Relaxed structures from a DFT study of interstitial H in WS2 (P63/mmc); 2H polytype, at the measured lattice

They can include metastable forms, forms that only their symmetry keeps from distorting, and reference structures, such as a clean host or a free molecule. Many lattices were held, and may come from another functional. Learned potentials proposed many of the starting structures, and made any amorphous part.

A supercell with the defect (1 H, 48 S and 24 W atoms, charge +1), relaxed in r2SCAN:
73
Lattice="-9.459 5.4612 0 -9.459 -5.4612 0 3.153 0 12.323" pbc="T T T"
S -7.877 -4.559 1.517
S -12.607 -1.828 1.517
S -9.454 -1.828 1.517
S -6.301 -1.828 1.517
S -3.148 -1.828 1.517
S -14.183 0.903 1.517
S -11.03 0.903 1.517
S -7.878 0.902 1.517
S -4.724 0.902 1.517
S -1.571 0.902 1.517
S -9.454 3.633 1.517
S -6.301 3.633 1.517
W -9.453 -3.649 3.081
W -6.3 -3.649 3.081
W -14.182 -0.918 3.081
W -11.029 -0.918 3.081
W -7.877 -0.918 3.081
W -4.723 -0.918 3.081
W -1.57 -0.918 3.081
W -12.606 1.812 3.081
W -9.453 1.812 3.081
W -6.3 1.812 3.081
W -3.147 1.812 3.081
W -7.876 4.543 3.081
S -7.877 -4.558 4.644
S -12.607 -1.828 4.645
S -9.454 -1.828 4.645
S -6.301 -1.827 4.645
S -3.148 -1.827 4.645
S -14.183 0.903 4.645
S -11.03 0.903 4.644
S -7.877 0.903 4.645
S -4.725 0.903 4.644
S -1.571 0.903 4.645
S -9.454 3.634 4.645
S -6.301 3.634 4.644
S -9.433 -3.651 7.662
S -6.3 -3.635 7.675
S -14.194 -0.9 7.672
S -11.036 -0.873 7.662
S -7.878 -0.9 7.67
S -4.735 -0.908 7.674
S -1.578 -0.91 7.666
S -12.614 1.834 7.674
S -9.459 1.834 7.674
S -6.314 1.826 7.675
S -3.18 1.81 7.662
S -7.878 4.553 7.674
W -7.869 -4.553 9.242
H -11.036 -2.727 9.241
W -12.637 -1.801 9.242
W -9.436 -1.8 9.242
W -6.309 -1.814 9.242
W -3.156 -1.808 9.242
W -14.186 0.919 9.242
W -11.037 0.936 9.242
W -7.889 0.919 9.242
W -4.747 0.908 9.242
W -1.578 0.886 9.242
W -6.307 3.646 9.242
W -9.46 3.653 9.242
S -9.433 -3.65 10.822
S -6.3 -3.635 10.809
S -14.194 -0.899 10.812
S -11.036 -0.873 10.822
S -7.878 -0.899 10.814
S -4.735 -0.907 10.81
S -1.577 -0.909 10.819
S -12.614 1.835 10.81
S -9.459 1.835 10.81
S -6.314 1.826 10.809
S -3.18 1.811 10.822
S -7.878 4.554 10.81

A supercell with the defect (1 H, 48 S and 24 W atoms, charge +1), relaxed in HSE06:
73
Lattice="-9.459 5.4612 0 -9.459 -5.4612 0 3.153 0 12.323" pbc="T T T"
S -7.877 -4.558 1.529
S -12.607 -1.828 1.529
S -9.454 -1.828 1.529
S -6.301 -1.827 1.529
S -3.148 -1.828 1.529
S -14.183 0.903 1.529
S -11.03 0.903 1.529
S -7.878 0.903 1.529
S -4.724 0.903 1.529
S -1.571 0.903 1.529
S -9.454 3.634 1.529
S -6.301 3.634 1.529
W -9.453 -3.648 3.081
W -6.3 -3.648 3.081
W -14.183 -0.918 3.081
W -11.03 -0.918 3.081
W -7.877 -0.918 3.081
W -4.724 -0.918 3.081
W -1.57 -0.918 3.081
W -12.606 1.813 3.081
W -9.453 1.813 3.081
W -6.3 1.813 3.081
W -3.147 1.813 3.081
W -7.877 4.543 3.081
S -7.877 -4.558 4.632
S -12.607 -1.827 4.632
S -9.454 -1.827 4.633
S -6.301 -1.827 4.632
S -3.148 -1.827 4.632
S -14.183 0.903 4.632
S -11.03 0.904 4.632
S -7.877 0.903 4.633
S -4.725 0.903 4.632
S -1.571 0.903 4.633
S -9.454 3.634 4.633
S -6.301 3.634 4.632
S -9.434 -3.651 7.676
S -6.301 -3.635 7.687
S -14.196 -0.9 7.683
S -11.036 -0.874 7.675
S -7.877 -0.9 7.682
S -4.735 -0.908 7.686
S -1.578 -0.911 7.677
S -12.614 1.834 7.686
S -9.459 1.834 7.686
S -6.313 1.826 7.687
S -3.18 1.81 7.676
S -7.879 4.553 7.686
W -7.869 -4.553 9.242
H -11.036 -2.728 9.241
W -12.638 -1.8 9.242
W -9.434 -1.8 9.242
W -6.309 -1.814 9.242
W -3.155 -1.809 9.242
W -14.187 0.919 9.242
W -11.037 0.935 9.242
W -7.888 0.918 9.242
W -4.746 0.908 9.242
W -1.578 0.884 9.242
W -6.307 3.647 9.242
W -9.46 3.652 9.242
S -9.433 -3.65 10.808
S -6.301 -3.635 10.797
S -14.195 -0.899 10.801
S -11.036 -0.874 10.809
S -7.877 -0.899 10.802
S -4.735 -0.908 10.798
S -1.577 -0.911 10.807
S -12.614 1.834 10.798
S -9.459 1.834 10.798
S -6.313 1.826 10.797
S -3.18 1.811 10.809
S -7.879 4.553 10.798

A supercell with the defect (1 H, 48 S and 24 W atoms, charge +1), relaxed in PBEsol:
73
Lattice="-9.459 5.4612 0 -9.459 -5.4612 0 3.153 0 12.323" pbc="T T T"
S -7.876 -4.561 1.516
S -12.606 -1.831 1.516
S -9.453 -1.831 1.516
S -6.3 -1.831 1.516
S -3.147 -1.831 1.516
S -14.182 0.9 1.516
S -11.029 0.9 1.516
S -7.877 0.9 1.516
S -4.723 0.9 1.516
S -1.57 0.9 1.517
S -9.453 3.63 1.516
S -6.3 3.631 1.516
W -9.452 -3.652 3.081
W -6.299 -3.651 3.081
W -14.181 -0.921 3.081
W -11.028 -0.921 3.081
W -7.875 -0.921 3.081
W -4.722 -0.921 3.081
W -1.569 -0.921 3.081
W -12.605 1.81 3.081
W -9.452 1.81 3.081
W -6.299 1.809 3.081
W -3.146 1.809 3.081
W -7.875 4.54 3.081
S -7.876 -4.561 4.645
S -12.606 -1.83 4.645
S -9.453 -1.83 4.645
S -6.3 -1.83 4.645
S -3.147 -1.83 4.645
S -14.182 0.9 4.645
S -11.029 0.901 4.645
S -7.876 0.9 4.645
S -4.724 0.9 4.645
S -1.57 0.901 4.645
S -9.453 3.631 4.645
S -6.3 3.631 4.645
S -9.435 -3.648 7.663
S -6.301 -3.633 7.674
S -14.197 -0.896 7.67
S -11.037 -0.872 7.663
S -7.877 -0.896 7.669
S -4.736 -0.906 7.673
S -1.579 -0.91 7.664
S -12.615 1.837 7.673
S -9.46 1.837 7.673
S -6.315 1.828 7.674
S -3.181 1.813 7.663
S -7.88 4.555 7.673
W -7.869 -4.551 9.242
H -11.037 -2.726 9.24
W -12.64 -1.797 9.242
W -9.435 -1.796 9.242
W -6.31 -1.812 9.242
W -3.157 -1.806 9.242
W -14.187 0.922 9.242
W -11.038 0.939 9.242
W -7.89 0.922 9.242
W -4.748 0.91 9.242
W -1.579 0.886 9.242
W -6.308 3.649 9.242
W -9.461 3.655 9.242
S -9.435 -3.647 10.821
S -6.301 -3.632 10.811
S -14.197 -0.896 10.814
S -11.037 -0.871 10.821
S -7.878 -0.896 10.815
S -4.736 -0.905 10.812
S -1.578 -0.909 10.821
S -12.615 1.837 10.811
S -9.46 1.838 10.812
S -6.315 1.829 10.811
S -3.181 1.814 10.821
S -7.88 4.556 10.811

A supercell with the defect (1 H, 48 S and 24 W atoms, charge +1), relaxed in RPBE:
73
Lattice="-9.459 5.4612 0 -9.459 -5.4612 0 3.153 0 12.323" pbc="T T T"
S -7.877 -4.561 1.5
S -12.606 -1.83 1.5
S -9.453 -1.83 1.5
S -6.3 -1.83 1.5
S -3.147 -1.83 1.5
S -14.183 0.901 1.5
S -11.03 0.9 1.5
S -7.877 0.9 1.5
S -4.724 0.9 1.5
S -1.57 0.9 1.501
S -9.453 3.631 1.5
S -6.3 3.631 1.5
W -9.452 -3.652 3.081
W -6.299 -3.651 3.081
W -14.182 -0.921 3.081
W -11.029 -0.921 3.081
W -7.876 -0.921 3.081
W -4.723 -0.921 3.081
W -1.57 -0.921 3.081
W -12.605 1.81 3.081
W -9.452 1.81 3.081
W -6.299 1.81 3.08
W -3.146 1.81 3.081
W -7.876 4.54 3.081
S -7.876 -4.561 4.661
S -12.606 -1.83 4.661
S -9.453 -1.83 4.662
S -6.3 -1.83 4.661
S -3.147 -1.83 4.661
S -14.183 0.901 4.661
S -11.03 0.901 4.661
S -7.876 0.901 4.661
S -4.724 0.901 4.661
S -1.571 0.901 4.662
S -9.453 3.631 4.661
S -6.3 3.631 4.661
S -9.435 -3.648 7.647
S -11.037 -0.873 7.647
S -1.578 -0.91 7.648
S -3.18 1.813 7.647
S -6.301 -3.633 7.658
S -14.197 -0.896 7.654
S -7.877 -0.896 7.653
S -4.735 -0.906 7.657
S -12.614 1.836 7.657
S -9.46 1.836 7.657
S -6.314 1.828 7.658
S -7.88 4.555 7.657
W -7.87 -4.55 9.242
H -11.037 -2.726 9.241
W -12.641 -1.796 9.242
W -9.433 -1.796 9.242
W -6.309 -1.812 9.242
W -3.157 -1.806 9.242
W -14.187 0.922 9.242
W -11.038 0.938 9.242
W -7.889 0.922 9.242
W -4.747 0.911 9.242
W -1.579 0.885 9.242
W -6.308 3.649 9.242
W -9.46 3.655 9.242
S -9.435 -3.647 10.837
S -6.301 -3.632 10.826
S -14.197 -0.896 10.83
S -11.037 -0.872 10.837
S -7.877 -0.896 10.831
S -4.735 -0.905 10.827
S -1.578 -0.909 10.836
S -12.614 1.836 10.827
S -9.46 1.837 10.827
S -6.314 1.829 10.827
S -3.179 1.814 10.837
S -7.88 4.556 10.827
